Relaxed crystal structures

P (Cmce), relaxed in PBE:
{"group": "Cmce", "cell": {"a": 3.309, "b": 11.303, "c": 4.564}, "sites": [["P", "8f", 0, 0.0939, 0.0865]]}

P (R-3m), relaxed in PBE:
{"group": "R-3m", "cell": {"a": 3.481, "c": 9.207}, "sites": [["P", "6c", 0, 0, 0.2294]]}

P (Pm-3m), relaxed in PBE:
{"group": "Pm-3m", "cell": {"a": 2.447}, "sites": [["P", "1a", 0, 0, 0]]}

P (P6/mmm), relaxed in PBE:
{"group": "P6/mmm", "cell": {"a": 2.636, "c": 2.457}, "sites": [["P", "1a", 0, 0, 0]]}

P (Imma), relaxed in PBE:
{"group": "Imma", "cell": {"a": 5.044, "b": 3.424, "c": 3.709}, "sites": [["P", "4e", 0, 0.25, 0.2014]]}

P (I-43d), relaxed in PBE:
{"group": "I-43d", "cell": {"a": 6.473}, "sites": [["P", "16c", 0.1049, 0.1049, 0.1049]]}
